Relaxed structures from a DFT study of these cases:
- the reaction Ni(acnac)* + Hacnac(g) → Ni(acnac)2* + H* (on O) (acnac = 4-iminopent-2-en-2-olate) at a top Ni atom (originally bonded to 5 O) on bare NiO(100)
- the reaction Ni(acnac)2* + 2 H* (on O) → Ni vacancy holding 2 H + Ni(acnac)2(g) (acnac = 4-iminopent-2-en-2-olate) at a top Ni atom (originally bonded to 5 O) on bare NiO(100)
- the reaction Ni* + 2 Hacnac(g) → Ni vacancy holding 2 H + Ni(acnac)2(g) (acnac = 4-iminopent-2-en-2-olate) at a top Ni atom (originally bonded to 5 O) on bare NiO(100)
- the etch reaction NiO(s) + 2 Hacnac(g) → Ni(acnac)2(g) + H2O(g) (acnac = 4-iminopent-2-en-2-olate) of bulk NiO (Fm-3m)
- a top Ni atom (originally bonded to 5 O) carrying 1 acnac (the surface has 1 H on its O atoms; acnac = 4-iminopent-2-en-2-olate) on bare NiO(100)
- a top Ni atom (originally bonded to 5 O) carrying 2 acnac (the surface has 2 H on its O atoms; acnac = 4-iminopent-2-en-2-olate) on bare NiO(100)

They can include metastable forms and reference structures, such as a clean host or a free molecule. Learned potentials proposed many of the starting structures, and made any amorphous part.

A slab (C10H18N2Ni80O82), relaxed in r2SCAN+rVV10 with the first 64 atoms held:
192
Lattice="11.7531 0 0 2.9383 11.7208 0 0 0 27.5" pbc="T T F"
O 0 0.001 6
O 2.938 0.001 6
O 5.876 0.001 6
O 8.815 0.001 6
Ni 1.469 1.471 6.013
Ni 4.407 1.471 6.012
Ni 7.346 1.471 6.012
Ni 10.284 1.471 6.012
O 2.938 2.932 6
O 5.876 2.932 6
O 8.815 2.932 6
O 11.753 2.932 6
Ni 1.469 4.401 6.013
Ni 4.407 4.401 6.013
Ni 7.346 4.401 6.013
Ni 10.284 4.401 6.013
O 2.938 5.862 6
O 5.876 5.862 6
O 8.815 5.862 6
O 11.753 5.862 6
Ni 4.407 7.331 6.013
Ni 7.346 7.331 6.013
Ni 10.284 7.331 6.013
Ni 13.222 7.331 6.013
O 2.938 8.792 6
O 5.877 8.792 6
O 8.815 8.792 6
O 11.753 8.792 6
Ni 4.407 10.261 6.013
Ni 7.346 10.261 6.013
Ni 10.284 10.261 6.013
Ni 13.222 10.261 6.013
Ni 2.938 2.915 8.049
Ni 5.877 2.915 8.049
Ni 8.815 2.915 8.049
Ni 11.753 2.915 8.049
Ni 2.938 5.845 8.049
Ni 5.877 5.845 8.049
Ni 8.815 5.845 8.049
Ni 11.753 5.845 8.049
Ni 2.938 8.775 8.049
Ni 5.877 8.775 8.049
Ni 8.815 8.775 8.049
Ni 11.753 8.775 8.049
Ni 2.938 11.705 8.049
Ni 5.876 11.705 8.049
Ni 8.815 11.705 8.049
Ni 11.753 11.705 8.049
O 1.469 1.448 8.062
O 4.407 1.448 8.061
O 7.346 1.448 8.061
O 10.284 1.448 8.062
O 1.469 4.378 8.062
O 4.407 4.378 8.062
O 7.346 4.378 8.062
O 10.284 4.378 8.062
O 4.407 7.308 8.062
O 7.346 7.308 8.062
O 10.284 7.308 8.062
O 13.222 7.308 8.062
O 4.407 10.238 8.062
O 7.346 10.238 8.062
O 10.284 10.238 8.062
O 13.222 10.238 8.062
Ni 1.47 1.438 10.127
Ni 4.408 1.441 10.127
Ni 7.343 1.442 10.127
Ni 10.284 1.439 10.124
O 2.94 2.904 10.129
O 5.876 2.91 10.132
O 8.811 2.909 10.13
O 11.748 2.903 10.124
Ni 1.47 4.373 10.129
Ni 4.403 4.378 10.132
Ni 7.342 4.376 10.134
Ni 10.282 4.373 10.123
O 2.929 5.827 10.13
O 5.889 5.826 10.131
O 8.81 5.839 10.131
O 11.75 5.836 10.125
Ni 4.409 7.3 10.119
Ni 7.34 7.308 10.143
Ni 10.283 7.303 10.125
Ni 13.227 7.297 10.129
O 2.93 8.779 10.13
O 5.886 8.777 10.15
O 8.815 8.767 10.129
O 11.757 8.768 10.131
Ni 4.415 10.227 10.145
Ni 7.342 10.231 10.146
Ni 10.285 10.231 10.127
Ni 13.226 10.228 10.134
O 2.94 11.692 10.133
O 5.875 11.697 10.137
O 8.818 11.698 10.131
O 11.756 11.696 10.131
O 4.41 7.29 12.104
O 1.464 1.434 12.193
O 4.414 1.446 12.192
O 7.35 1.445 12.195
O 10.274 1.433 12.191
Ni 2.931 2.898 12.2
Ni 5.873 2.911 12.211
Ni 8.809 2.903 12.199
Ni 11.747 2.89 12.197
O 1.454 4.352 12.185
O 4.404 4.368 12.204
O 7.324 4.383 12.225
O 10.276 4.359 12.189
Ni 8.804 5.834 12.205
Ni 11.749 5.819 12.196
Ni 5.841 5.87 12.212
O 7.337 7.294 12.241
O 10.292 7.292 12.185
O 13.219 7.291 12.197
Ni 2.983 8.714 12.198
Ni 8.812 8.769 12.197
Ni 11.763 8.756 12.208
O 4.415 10.219 12.247
O 7.35 10.231 12.227
O 10.303 10.236 12.195
O 13.241 10.206 12.225
Ni 2.942 11.676 12.207
Ni 5.886 11.683 12.221
Ni 8.817 11.689 12.208
Ni 11.757 11.687 12.203
Ni 2.957 5.853 12.254
Ni 5.852 8.73 12.27
Ni 1.462 1.42 14.235
Ni 4.416 1.435 14.23
Ni 7.348 1.427 14.234
Ni 10.277 1.422 14.231
Ni 1.425 4.305 14.235
Ni 4.324 4.328 14.234
Ni 10.282 4.335 14.229
O 8.818 5.785 14.242
Ni 13.185 7.196 14.228
Ni 10.299 7.283 14.223
O 2.882 8.738 14.243
O 8.894 8.758 14.2
Ni 10.296 10.207 14.242
O 14.662 11.685 14.241
O 2.946 0.023 14.258
O 2.934 2.855 14.258
O 5.877 2.915 14.277
O 8.815 2.878 14.266
O 11.729 2.867 14.263
Ni 7.39 4.305 14.259
O 2.807 5.696 14.284
O 5.844 5.788 14.288
O 11.706 5.808 14.26
Ni 7.442 7.332 14.319
O 11.779 8.744 14.269
Ni 13.173 10.248 14.265
Ni 4.439 10.29 14.325
Ni 7.401 10.257 14.345
O 8.855 11.719 14.252
O 11.752 11.684 14.272
O 5.984 8.84 14.354
H 5.275 6.487 14.65
H 3.501 8.183 14.743
H 9.537 5.99 16.437
Ni 5.918 8.797 16.359
H 14.072 11.643 16.447
O 7.523 7.551 16.455
O 4.366 10.078 16.465
N 7.165 10.343 16.518
H 6.725 11.261 16.543
H 6.195 0.521 16.719
H 2.436 5.639 16.7
H 5.129 6.367 16.802
N 4.746 7.309 16.812
C 8.665 7.85 16.977
C 3.238 9.827 17.056
C 8.346 10.321 17.125
C 9.558 6.684 17.282
C 3.521 7.353 17.279
C 9.084 9.138 17.305
C 14.145 11.03 17.35
C 2.802 8.567 17.431
H 10.582 6.986 17.5
C 2.824 6.071 17.631
C 8.926 11.62 17.597
H 13.152 10.765 17.711
H 10.055 9.229 17.774
H 13.579 8.503 17.892
H 3.522 5.351 18.063
H 9.155 6.144 18.145
H 14.649 11.64 18.105
H 5.265 0.438 18.216
H 9.847 11.484 18.161
H 1.995 6.227 18.319

A slab (C10H18N2Ni80O82), relaxed in r2SCAN+rVV10 with the first 64 atoms held:
192
Lattice="11.7531 0 0 2.9383 11.7208 0 0 0 27.5" pbc="T T F"
O 0 0.001 6
O 2.938 0.001 6
O 5.876 0.001 6
O 8.815 0.001 6
Ni 1.469 1.471 6.013
Ni 4.407 1.471 6.012
Ni 7.346 1.471 6.012
Ni 10.284 1.471 6.012
O 2.938 2.932 6
O 5.876 2.932 6
O 8.815 2.932 6
O 11.753 2.932 6
Ni 1.469 4.401 6.013
Ni 4.407 4.401 6.013
Ni 7.346 4.401 6.013
Ni 10.284 4.401 6.013
O 2.938 5.862 6
O 5.876 5.862 6
O 8.815 5.862 6
O 11.753 5.862 6
Ni 4.407 7.331 6.013
Ni 7.346 7.331 6.013
Ni 10.284 7.331 6.013
Ni 13.222 7.331 6.013
O 2.938 8.792 6
O 5.877 8.792 6
O 8.815 8.792 6
O 11.753 8.792 6
Ni 4.407 10.261 6.013
Ni 7.346 10.261 6.013
Ni 10.284 10.261 6.013
Ni 13.222 10.261 6.013
Ni 2.938 2.915 8.049
Ni 5.877 2.915 8.049
Ni 8.815 2.915 8.049
Ni 11.753 2.915 8.049
Ni 2.938 5.845 8.049
Ni 5.877 5.845 8.049
Ni 8.815 5.845 8.049
Ni 11.753 5.845 8.049
Ni 2.938 8.775 8.049
Ni 5.877 8.775 8.049
Ni 8.815 8.775 8.049
Ni 11.753 8.775 8.049
Ni 2.938 11.705 8.049
Ni 5.876 11.705 8.049
Ni 8.815 11.705 8.049
Ni 11.753 11.705 8.049
O 1.469 1.448 8.062
O 4.407 1.448 8.061
O 7.346 1.448 8.061
O 10.284 1.448 8.062
O 1.469 4.378 8.062
O 4.407 4.378 8.062
O 7.346 4.378 8.062
O 10.284 4.378 8.062
O 4.407 7.308 8.062
O 7.346 7.308 8.062
O 10.284 7.308 8.062
O 13.222 7.308 8.062
O 4.407 10.238 8.062
O 7.346 10.238 8.062
O 10.284 10.238 8.062
O 13.222 10.238 8.062
Ni 1.469 1.438 10.127
Ni 4.408 1.441 10.127
Ni 7.345 1.443 10.125
Ni 10.284 1.439 10.126
O 2.939 2.904 10.128
O 5.877 2.91 10.132
O 8.811 2.91 10.132
O 11.746 2.903 10.124
Ni 1.469 4.372 10.128
Ni 4.404 4.378 10.132
Ni 7.341 4.378 10.137
Ni 10.28 4.373 10.126
O 2.929 5.826 10.127
O 5.89 5.827 10.135
O 8.81 5.839 10.136
O 11.748 5.836 10.126
Ni 4.409 7.3 10.117
Ni 7.341 7.307 10.145
Ni 10.283 7.302 10.129
Ni 13.226 7.296 10.127
O 2.929 8.778 10.127
O 5.888 8.776 10.147
O 8.815 8.767 10.13
O 11.756 8.767 10.131
Ni 4.414 10.228 10.143
Ni 7.343 10.232 10.143
Ni 10.286 10.23 10.124
Ni 13.226 10.228 10.135
O 2.939 11.693 10.135
O 5.876 11.698 10.135
O 8.82 11.699 10.127
O 11.757 11.696 10.132
O 4.41 7.291 12.098
O 1.46 1.431 12.191
O 4.415 1.446 12.191
O 7.356 1.446 12.193
O 10.276 1.432 12.195
Ni 2.929 2.896 12.197
Ni 5.874 2.91 12.21
Ni 8.809 2.904 12.202
Ni 11.744 2.889 12.198
O 1.448 4.348 12.181
O 4.406 4.366 12.201
O 7.321 4.388 12.232
O 10.272 4.36 12.194
Ni 2.956 5.85 12.246
Ni 8.802 5.836 12.218
Ni 11.746 5.818 12.199
Ni 5.834 5.875 12.221
O 7.339 7.295 12.246
O 10.291 7.29 12.193
O 13.217 7.29 12.193
Ni 2.983 8.715 12.193
Ni 8.814 8.767 12.2
Ni 11.765 8.753 12.209
O 4.414 10.221 12.24
O 7.353 10.235 12.22
O 10.305 10.233 12.188
O 13.242 10.207 12.23
Ni 2.943 11.673 12.216
Ni 5.886 11.684 12.218
Ni 8.822 11.693 12.198
Ni 11.762 11.686 12.203
Ni 5.853 8.732 12.261
Ni 1.463 1.419 14.229
Ni 4.418 1.428 14.234
Ni 7.354 1.427 14.232
Ni 10.281 1.414 14.236
Ni 1.422 4.301 14.231
Ni 4.316 4.314 14.227
Ni 10.279 4.337 14.235
Ni 13.185 7.191 14.219
Ni 10.291 7.282 14.241
O 2.909 8.732 14.228
O 8.897 8.756 14.208
Ni 10.312 10.203 14.226
O 8.87 11.719 14.234
O 2.951 0.023 14.257
O 2.928 2.848 14.254
O 5.877 2.905 14.273
O 8.816 2.878 14.271
O 11.726 2.862 14.267
Ni 7.38 4.296 14.263
O 2.803 5.687 14.262
O 5.848 5.772 14.306
O 8.811 5.787 14.265
O 11.701 5.808 14.264
Ni 7.417 7.344 14.327
O 11.787 8.742 14.27
O 6.016 8.868 14.329
Ni 13.19 10.239 14.278
Ni 4.464 10.266 14.325
Ni 7.428 10.279 14.324
O 11.76 11.678 14.273
O 14.67 11.676 14.264
H 3.524 8.142 14.694
H 5.256 6.367 14.797
Ni 5.884 8.763 16.315
H 2.328 5.939 16.542
N 7.173 7.247 16.515
O 7.454 10.05 16.491
N 4.641 10.294 16.499
H 5.073 11.216 16.529
H 9.443 11.652 16.48
H 6.772 6.314 16.575
O 4.364 7.5 16.556
H 11.529 0.474 16.724
H 9.221 5.427 16.702
C 8.598 9.782 17.015
C 8.354 7.305 17.13
C 3.23 7.773 17.08
C 3.466 10.256 17.129
C 9.057 8.502 17.327
C 2.759 9.066 17.349
C 9.455 10.972 17.336
C 2.378 6.587 17.424
C 8.97 6.018 17.59
H 10.479 10.695 17.584
C 14.634 11.554 17.597
H 13.129 6.869 17.745
H 10.029 8.431 17.796
H 13.542 9.147 17.821
H 13.692 11.418 18.125
H 8.253 5.439 18.178
H 2.863 6.012 18.217
H 9.871 6.175 18.18
H 9.016 11.51 18.181
H 0.646 0.35 18.255

A slab (C10H18N2Ni80O82), relaxed in r2SCAN+rVV10 with the first 64 atoms held:
192
Lattice="11.7531 0 0 2.9383 11.7208 0 0 0 27.5" pbc="T T F"
O 0 0.001 6
O 2.938 0.001 6
O 5.876 0.001 6
O 8.815 0.001 6
Ni 1.469 1.471 6.013
Ni 4.407 1.471 6.012
Ni 7.346 1.471 6.012
Ni 10.284 1.471 6.012
O 2.938 2.932 6
O 5.876 2.932 6
O 8.815 2.932 6
O 11.753 2.932 6
Ni 1.469 4.401 6.013
Ni 4.407 4.401 6.013
Ni 7.346 4.401 6.013
Ni 10.284 4.401 6.013
O 2.938 5.862 6
O 5.876 5.862 6
O 8.815 5.862 6
O 11.753 5.862 6
Ni 4.407 7.331 6.013
Ni 7.346 7.331 6.013
Ni 10.284 7.331 6.013
Ni 13.222 7.331 6.013
O 2.938 8.792 6
O 5.877 8.792 6
O 8.815 8.792 6
O 11.753 8.792 6
Ni 4.407 10.261 6.013
Ni 7.346 10.261 6.013
Ni 10.284 10.261 6.013
Ni 13.222 10.261 6.013
Ni 2.938 2.915 8.049
Ni 5.877 2.915 8.049
Ni 8.815 2.915 8.049
Ni 11.753 2.915 8.049
Ni 2.938 5.845 8.049
Ni 5.877 5.845 8.049
Ni 8.815 5.845 8.049
Ni 11.753 5.845 8.049
Ni 2.938 8.775 8.049
Ni 5.877 8.775 8.049
Ni 8.815 8.775 8.049
Ni 11.753 8.775 8.049
Ni 2.938 11.705 8.049
Ni 5.876 11.705 8.049
Ni 8.815 11.705 8.049
Ni 11.753 11.705 8.049
O 1.469 1.448 8.062
O 4.407 1.448 8.061
O 7.346 1.448 8.061
O 10.284 1.448 8.062
O 1.469 4.378 8.062
O 4.407 4.378 8.062
O 7.346 4.378 8.062
O 10.284 4.378 8.062
O 4.407 7.308 8.062
O 7.346 7.308 8.062
O 10.284 7.308 8.062
O 13.222 7.308 8.062
O 4.407 10.238 8.062
O 7.346 10.238 8.062
O 10.284 10.238 8.062
O 13.222 10.238 8.062
Ni 1.468 1.439 10.127
Ni 4.408 1.442 10.125
Ni 7.345 1.441 10.126
Ni 10.285 1.438 10.125
O 2.938 2.905 10.126
O 5.877 2.91 10.129
O 8.813 2.909 10.129
O 11.748 2.904 10.125
Ni 1.469 4.373 10.131
Ni 4.402 4.377 10.129
Ni 7.345 4.375 10.129
Ni 10.282 4.374 10.125
O 2.929 5.828 10.13
O 5.891 5.827 10.125
O 8.811 5.841 10.134
O 11.749 5.837 10.128
Ni 4.408 7.3 10.12
Ni 7.342 7.309 10.144
Ni 10.283 7.304 10.13
Ni 13.226 7.297 10.131
O 2.93 8.777 10.133
O 5.886 8.775 10.149
O 8.816 8.767 10.132
O 11.756 8.766 10.134
Ni 4.414 10.227 10.143
Ni 7.343 10.23 10.146
Ni 10.285 10.23 10.127
Ni 13.226 10.227 10.137
O 2.939 11.693 10.133
O 5.875 11.698 10.13
O 8.818 11.698 10.129
O 11.756 11.695 10.132
O 4.411 7.286 12.108
O 1.461 1.437 12.191
O 7.353 1.445 12.194
O 10.277 1.433 12.192
O 4.419 1.451 12.189
Ni 2.93 2.898 12.198
Ni 5.874 2.909 12.205
Ni 8.813 2.899 12.196
Ni 11.746 2.892 12.2
O 1.452 4.355 12.188
O 4.403 4.367 12.197
O 7.328 4.383 12.213
O 10.272 4.361 12.193
Ni 8.804 5.838 12.213
Ni 11.745 5.82 12.202
Ni 5.846 5.86 12.193
O 7.338 7.296 12.247
O 10.287 7.292 12.197
O 13.219 7.291 12.2
Ni 2.983 8.716 12.205
Ni 8.809 8.768 12.208
Ni 11.762 8.755 12.215
O 4.409 10.222 12.238
O 7.35 10.231 12.226
O 10.299 10.233 12.194
O 13.237 10.208 12.23
Ni 2.94 11.677 12.209
Ni 5.89 11.688 12.207
Ni 8.817 11.69 12.205
Ni 11.759 11.685 12.204
Ni 2.955 5.851 12.254
Ni 5.848 8.732 12.268
O 2.964 0.034 14.224
Ni 1.473 1.423 14.234
Ni 4.419 1.433 14.233
Ni 7.351 1.426 14.234
Ni 10.281 1.419 14.233
Ni 1.425 4.306 14.24
Ni 4.322 4.324 14.228
Ni 7.393 4.289 14.23
Ni 10.281 4.336 14.233
Ni 13.182 7.193 14.224
Ni 10.281 7.282 14.243
O 2.843 8.763 14.247
O 8.88 8.752 14.225
Ni 10.299 10.202 14.231
O 8.858 11.717 14.246
O 14.669 11.694 14.245
O 2.937 2.856 14.255
O 5.888 2.925 14.271
O 8.819 2.875 14.268
O 11.73 2.868 14.268
O 2.807 5.694 14.292
O 5.78 5.823 14.271
O 8.796 5.778 14.26
O 11.697 5.809 14.268
Ni 7.404 7.34 14.332
O 11.766 8.74 14.276
O 5.97 8.867 14.338
Ni 4.465 10.324 14.314
Ni 7.399 10.275 14.346
Ni 13.179 10.25 14.285
O 11.752 11.684 14.273
H 5.155 6.553 14.415
H 3.446 8.289 14.843
Ni 5.767 8.621 16.307
H 4.153 6.505 16.391
O 4.568 10.236 16.425
H 11.722 0.553 16.548
H 6.775 6.192 16.476
N 7.123 7.148 16.483
O 7.33 9.934 16.488
H 9.374 11.523 16.462
N 4.158 7.498 16.613
H 9.184 5.372 16.722
H 12.788 7.105 16.859
H 2.257 5.846 17.113
C 8.456 9.709 17.059
C 3.466 10.31 17.103
C 8.274 7.231 17.156
C 3.017 7.867 17.152
C 1.945 6.845 17.415
C 8.929 8.441 17.41
C 9.281 10.921 17.372
C 2.708 9.213 17.471
C 3.036 11.697 17.47
C 8.909 5.952 17.611
H 10.267 10.671 17.762
H 9.878 8.392 17.926
H 0.895 0.456 18.042
H 13.535 9.394 18.002
H 13.865 11.711 18.044
H 8.746 11.537 18.1
H 8.198 5.353 18.185
H 9.799 6.121 18.215
H 13.429 6.842 18.474

A slab (C10H18N2Ni80O82, net moment 2 μB), relaxed in r2SCAN+rVV10 with the first 64 atoms held:
192
Lattice="11.7531 0 0 2.9383 11.7208 0 0 0 27.5" pbc="T T F"
O 0 0.001 6
O 2.938 0.001 6
O 5.876 0.001 6
O 8.815 0.001 6
Ni 1.469 1.471 6.013
Ni 4.407 1.471 6.012
Ni 7.346 1.471 6.012
Ni 10.284 1.471 6.012
O 2.938 2.932 6
O 5.876 2.932 6
O 8.815 2.932 6
O 11.753 2.932 6
Ni 1.469 4.401 6.013
Ni 4.407 4.401 6.013
Ni 7.346 4.401 6.013
Ni 10.284 4.401 6.013
O 2.938 5.862 6
O 5.876 5.862 6
O 8.815 5.862 6
O 11.753 5.862 6
Ni 4.407 7.331 6.013
Ni 7.346 7.331 6.013
Ni 10.284 7.331 6.013
Ni 13.222 7.331 6.013
O 2.938 8.792 6
O 5.877 8.792 6
O 8.815 8.792 6
O 11.753 8.792 6
Ni 4.407 10.261 6.013
Ni 7.346 10.261 6.013
Ni 10.284 10.261 6.013
Ni 13.222 10.261 6.013
Ni 2.938 2.915 8.049
Ni 5.877 2.915 8.049
Ni 8.815 2.915 8.049
Ni 11.753 2.915 8.049
Ni 2.938 5.845 8.049
Ni 5.877 5.845 8.049
Ni 8.815 5.845 8.049
Ni 11.753 5.845 8.049
Ni 2.938 8.775 8.049
Ni 5.877 8.775 8.049
Ni 8.815 8.775 8.049
Ni 11.753 8.775 8.049
Ni 2.938 11.705 8.049
Ni 5.876 11.705 8.049
Ni 8.815 11.705 8.049
Ni 11.753 11.705 8.049
O 1.469 1.448 8.062
O 4.407 1.448 8.061
O 7.346 1.448 8.061
O 10.284 1.448 8.062
O 1.469 4.378 8.062
O 4.407 4.378 8.062
O 7.346 4.378 8.062
O 10.284 4.378 8.062
O 4.407 7.308 8.062
O 7.346 7.308 8.062
O 10.284 7.308 8.062
O 13.222 7.308 8.062
O 4.407 10.238 8.062
O 7.346 10.238 8.062
O 10.284 10.238 8.062
O 13.222 10.238 8.062
Ni 1.474 1.443 10.129
Ni 4.404 1.442 10.131
Ni 7.344 1.443 10.126
Ni 10.285 1.441 10.125
O 2.94 2.908 10.139
O 5.873 2.903 10.132
O 8.818 2.904 10.126
O 11.757 2.908 10.133
Ni 1.472 4.372 10.14
Ni 4.412 4.375 10.141
Ni 7.344 4.372 10.13
Ni 10.287 4.373 10.127
O 2.927 5.824 10.122
O 5.886 5.827 10.131
O 8.818 5.838 10.129
O 11.758 5.839 10.134
Ni 4.406 7.302 10.117
Ni 7.341 7.296 10.131
Ni 10.285 7.303 10.127
Ni 13.227 7.31 10.138
O 2.929 8.777 10.136
O 5.886 8.778 10.131
O 8.809 8.767 10.135
O 11.749 8.769 10.131
Ni 4.402 10.225 10.134
Ni 7.341 10.229 10.137
Ni 10.281 10.231 10.127
Ni 13.225 10.23 10.133
O 2.943 11.7 10.13
O 5.875 11.693 10.136
O 8.811 11.695 10.133
O 11.752 11.698 10.127
O 4.404 7.297 12.104
O 1.475 1.435 12.196
O 4.404 1.424 12.201
O 7.344 1.431 12.194
O 10.284 1.437 12.191
Ni 2.949 2.912 12.224
Ni 5.878 2.902 12.209
Ni 8.823 2.896 12.204
Ni 11.764 2.905 12.203
O 1.491 4.373 12.249
O 4.418 4.356 12.235
O 7.367 4.352 12.184
O 10.291 4.363 12.196
Ni 8.823 5.82 12.199
Ni 11.775 5.833 12.207
Ni 2.97 5.856 12.179
O 7.348 7.297 12.205
O 10.278 7.301 12.191
O 13.224 7.314 12.227
Ni 5.836 8.711 12.202
Ni 8.802 8.757 12.215
Ni 11.752 8.765 12.204
O 4.406 10.225 12.212
O 7.318 10.204 12.235
O 10.27 10.23 12.197
O 13.215 10.241 12.196
Ni 2.933 11.693 12.201
Ni 5.873 11.68 12.217
Ni 8.806 11.687 12.204
Ni 11.747 11.692 12.201
Ni 5.854 5.846 12.251
Ni 2.954 8.737 12.272
Ni 1.477 1.417 14.228
Ni 4.406 1.419 14.242
Ni 7.353 1.411 14.238
Ni 10.28 1.423 14.234
O 11.745 2.877 14.242
Ni 7.392 4.316 14.231
Ni 10.309 4.354 14.246
O 11.776 5.82 14.22
O 3.004 5.9 14.194
Ni 7.387 7.187 14.232
Ni 10.284 7.277 14.227
Ni 4.324 10.241 14.238
Ni 10.268 10.213 14.236
Ni 13.18 10.248 14.247
O 11.751 0.01 14.266
O 5.89 2.832 14.254
O 2.948 2.877 14.274
O 8.84 2.876 14.274
Ni 1.44 4.304 14.334
Ni 4.488 4.349 14.343
O 6.017 5.718 14.253
O 8.872 5.809 14.263
Ni 13.183 7.351 14.311
O 8.78 8.744 14.282
O 5.863 8.759 14.284
O 11.698 8.764 14.25
O 2.826 8.879 14.324
Ni 7.384 10.253 14.271
O 5.872 11.657 14.286
O 8.813 11.673 14.268
O 11.731 11.69 14.265
H 3.673 6.582 14.373
H 5.282 8.103 14.699
H 6.414 3.261 16.384
H 11.016 8.31 16.399
H 2.32 3.325 16.507
N 1.773 4.18 16.578
O 4.31 4.682 16.574
H 3.27 8.163 16.627
Ni 2.775 5.747 16.662
O 13.007 6.823 16.689
H 0.612 1.878 16.803
N 3.75 7.298 16.871
H 10.738 2.535 17.048
C 12.288 4.018 17.031
C 11.815 6.43 17.001
H 9.789 7.171 17.047
H 6.537 8.877 16.988
C 5.455 5.012 17.118
C 10.813 7.534 17.143
H 4.911 9.571 17.143
C 11.439 5.114 17.232
C 11.788 2.639 17.331
C 6.396 3.864 17.298
C 4.986 7.418 17.267
H 10.418 4.924 17.537
C 5.803 6.284 17.501
C 5.575 8.781 17.497
H 7.401 4.198 17.552
H 6.79 6.441 17.916
H 6.025 3.215 18.098
H 10.928 7.998 18.128
H 11.867 2.45 18.406
H 5.751 8.927 18.566
